Crystal record: Mg3Sc2Rh (P4/mmm)

This crystal was derived from Mg3Sc2Ru (P4/mmm; itself a constructed crystal) by replacing Ru by Rh.

We optimised the atoms and lattice with plane-wave r2SCAN in our DFT code, keeping the symmetry. For comparison we relaxed it with the hybrid HSE06 (our DFT code), PBEsol (our DFT code) and the machine-learned potential MACE-MPA-0.

Computing times, on virtual CPUs of a shared Intel Xeon server
Method | k-points | One run
r2SCAN (our DFT code) | 12×12×3 | 1.8 min on 1 CPU
PBEsol (our DFT code) | 12×12×3 | 80 s on 1 CPU
r2SCAN-L (VASP) | 12×12×3 | not given
LAK (VASP) | 12×12×3 | not given
HSE06 (our DFT code) | 10×10×3 | 1.7 min on 4 CPUs
MACE-MPA-0 | n/a | under 1 s on 1 CPU
One run is the wall time to compute the 6-atom cell from scratch, at fixed geometry with those k-points, plus any analysis of its bands, orbitals and charges, which differs between methods.

HSE06 tends to make a metal's bands too wide and its moments too large, so a GGA is often nearer to measurement. The density of states is a broadened average over interpolated bands, and can be 20% or more from the value at the Fermi level itself.

{"space_group": "P4/mmm (No. 123)", "abc_angstrom": [3.219, 3.219, 12.102], "angles": [90, 90, 90], "sites": [["Mg", "1a", 0, 0, 0], ["Mg", "2h", 0.5, 0.5, 0.1749], ["Sc", "2g", 0, 0, 0.3687], ["Rh", "1d", 0.5, 0.5, 0.5]]}

Property | r2SCAN | HSE06 | PBEsol | MACE-MPA-0
Formation energy (eV/atom) | −0.390 | −0.441 | −0.352 | −0.360
Volume per atom (Å³) | 20.90 | 21.03 | 20.53 | 21.29
Bulk modulus (GPa) | n/a | 53 | 56 | 52
Density of states at E_F (states/eV per atom) | 0.47 | 0.37 | 0.54 | n/a
Highest phonon at Γ (cm⁻¹) | 262 | n/a | n/a | 214

It has no band gap in r2SCAN, and the states at the Fermi level are mainly Sc d and Mg p. It has none in HSE06 either. With 15×15×4 k-points in place of 12×12×3, r2SCAN gives a density of states at E_F of 0.53 states/eV per atom.

At 0 K, r2SCAN finds no imaginary vibration at the zone centre.